Relaxed surfaces of CaAg6Si2 (P4/mmm)

Miller indices refer to the conventional cell with roughly a = 4.3 Å, c = 9.0 Å. A slab's termination, or an adsorbate's site, needn't be the most stable one. Unless it was free, the lattice is the bulk crystal's, which may come from another functional.

A (112) slab (18 Ag, 3 Ca and 6 Si atoms), relaxed in RPBE:
27
Lattice="6.2224 0 0 0 11.012 0 0 0 21.4756" pbc="T T F"
Si 0 4.656 7.333
Ag 1.503 2.708 8.072
Ag 4.719 2.708 8.072
Ca 3.111 5.583 8.218
Ag 3.111 0.124 8.277
Ag 0 0.162 8.257
Ag 1.59 8.661 8.361
Ag 4.632 8.661 8.361
Si 0 6.595 8.586
Si 3.111 2.991 10.097
Ag 1.503 1.037 10.673
Ag 4.719 1.037 10.673
Ca 0 3.98 10.738
Ag 0 9.486 10.738
Ag 3.111 9.486 10.738
Ag 1.503 6.924 10.803
Ag 4.719 6.924 10.803
Si 3.111 4.969 11.378
Si 0 1.365 12.889
Ag 1.59 10.311 13.114
Ag 4.632 10.311 13.114
Ag 0 7.798 13.218
Ag 3.111 7.837 13.199
Ca 3.111 2.377 13.257
Ag 1.503 5.252 13.404
Ag 4.719 5.252 13.404
Si 0 3.305 14.142

A (112) slab with H added as an adsorbate (18 Ag, 3 Ca, 1 H and 6 Si atoms), relaxed in RPBE with the first 15 atoms held:
28
Lattice="6.2224 0 0 0 11.012 0 0 0 21.4756" pbc="T T F"
Si 0 4.656 6.083
Ag 1.503 2.708 6.822
Ag 4.719 2.708 6.822
Ag 3.111 0.124 7.027
Ag 0 0.162 7.007
Ca 3.111 5.583 6.968
Ag 1.59 8.661 7.111
Ag 4.632 8.661 7.111
Si 0 6.595 7.336
Si 3.111 2.991 8.847
Ag 1.503 1.037 9.423
Ag 4.719 1.037 9.423
Ca 0 3.98 9.488
Ag 0 9.486 9.488
Ag 3.111 9.486 9.488
Ag 1.5 6.919 9.543
Ag 4.723 6.918 9.543
Si 3.112 4.972 10.103
Si 0 1.225 11.589
Ca 3.11 2.325 11.943
Ag 3.111 7.78 11.946
Ag 1.615 10.248 11.891
Ag 4.607 10.248 11.891
Ag 0 7.764 11.967
Ag 1.508 5.223 12.133
Ag 4.713 5.224 12.135
Si 6.22 3.259 12.794
H 0.006 2.948 14.274

A (112) slab with H added as an adsorbate (18 Ag, 3 Ca, 1 H and 6 Si atoms), relaxed in RPBE with the first 15 atoms held:
28
Lattice="6.2224 0 0 0 11.012 0 0 0 21.4756" pbc="T T F"
Si 0 4.656 6.083
Ag 1.503 2.708 6.822
Ag 4.719 2.708 6.822
Ag 3.111 0.124 7.027
Ag 0 0.162 7.007
Ca 3.111 5.583 6.968
Ag 1.59 8.661 7.111
Ag 4.632 8.661 7.111
Si 0 6.595 7.336
Si 3.111 2.991 8.847
Ag 1.503 1.037 9.423
Ag 4.719 1.037 9.423
Ca 0 3.98 9.488
Ag 0 9.486 9.488
Ag 3.111 9.486 9.488
Ag 1.511 6.911 9.539
Ag 4.712 6.911 9.539
Si 3.112 4.943 10.138
Si 0 1.36 11.563
Ag 0.001 7.81 11.936
Ag 3.112 7.787 11.908
Ag 1.577 10.331 11.954
Ag 4.647 10.331 11.955
Ca 3.113 2.292 12.08
Ag 1.495 5.232 12.15
Ag 4.729 5.232 12.15
H 3.111 10.987 12.84
Si 0.001 3.265 12.853

A (112) slab with CO added as an adsorbate (18 Ag, 1 C, 3 Ca, 1 O and 6 Si atoms), relaxed in RPBE with the first 15 atoms held:
29
Lattice="6.2224 0 0 0 11.012 0 0 0 21.4756" pbc="T T F"
Si 0 4.656 6.083
Ag 1.503 2.708 6.822
Ag 4.719 2.708 6.822
Ag 3.111 0.124 7.027
Ag 0 0.162 7.007
Ca 3.111 5.583 6.968
Ag 1.59 8.661 7.111
Ag 4.632 8.661 7.111
Si 0 6.595 7.336
Si 3.111 2.991 8.847
Ag 1.503 1.037 9.423
Ag 4.719 1.037 9.423
Ca 0 3.98 9.488
Ag 0 9.486 9.488
Ag 3.111 9.486 9.488
Ag 1.497 6.915 9.551
Ag 4.722 6.914 9.551
Si 3.109 4.968 10.129
Si 0.001 1.17 11.602
Ca 3.116 2.317 11.944
Ag 1.642 10.262 11.903
Ag 4.582 10.262 11.901
Ag 0 7.808 11.968
Ag 3.113 7.806 11.973
Ag 1.528 5.308 12.163
Ag 4.701 5.305 12.158
Si 0.008 3.317 12.701
C 6.214 2.846 14.441
O 6.197 2.531 15.568

A (112) slab with CO added as an adsorbate (18 Ag, 1 C, 3 Ca, 1 O and 6 Si atoms), relaxed in RPBE with the first 15 atoms held:
29
Lattice="6.2224 0 0 0 11.012 0 0 0 21.4756" pbc="T T F"
Si 0 4.656 6.083
Ag 1.503 2.708 6.822
Ag 4.719 2.708 6.822
Ag 3.111 0.124 7.027
Ag 0 0.162 7.007
Ca 3.111 5.583 6.968
Ag 1.59 8.661 7.111
Ag 4.632 8.661 7.111
Si 0 6.595 7.336
Si 3.111 2.991 8.847
Ag 1.503 1.037 9.423
Ag 4.719 1.037 9.423
Ca 0 3.98 9.488
Ag 0 9.486 9.488
Ag 3.111 9.486 9.488
Ag 1.506 6.922 9.549
Ag 4.716 6.922 9.549
Si 3.111 4.963 10.123
Si 0 1.379 11.63
Ag 1.587 10.322 11.86
Ag 4.635 10.322 11.86
Ca 3.111 2.378 12.044
Ag 0 7.809 11.963
Ag 3.111 7.848 11.955
Ag 1.511 5.272 12.156
Ag 4.711 5.272 12.156
Si 0 3.323 12.872
C 3.111 1.668 14.615
O 3.111 1.372 15.718

A (112) slab with CO added as an adsorbate (18 Ag, 1 C, 3 Ca, 1 O and 6 Si atoms), relaxed in RPBE with the first 15 atoms held:
29
Lattice="6.2224 0 0 0 11.012 0 0 0 21.4756" pbc="T T F"
Si 0 4.656 6.083
Ag 1.503 2.708 6.822
Ag 4.719 2.708 6.822
Ag 3.111 0.124 7.027
Ag 0 0.162 7.007
Ca 3.111 5.583 6.968
Ag 1.59 8.661 7.111
Ag 4.632 8.661 7.111
Si 0 6.595 7.336
Si 3.111 2.991 8.847
Ag 1.503 1.037 9.423
Ag 4.719 1.037 9.423
Ca 0 3.98 9.488
Ag 0 9.486 9.488
Ag 3.111 9.486 9.488
Ag 1.506 6.919 9.541
Ag 4.721 6.911 9.544
Si 3.122 4.957 10.144
Si 6.207 1.195 11.579
Ag 1.617 10.273 11.886
Ag 4.567 10.279 11.899
Ca 3.056 2.294 12.02
Ag 3.085 7.827 11.965
Ag 6.199 7.836 11.963
Ag 1.445 5.318 12.081
Ag 4.677 5.366 12.176
Si 6.057 3.315 12.749
C 1.095 2.863 13.93
O 1.987 2.495 14.632
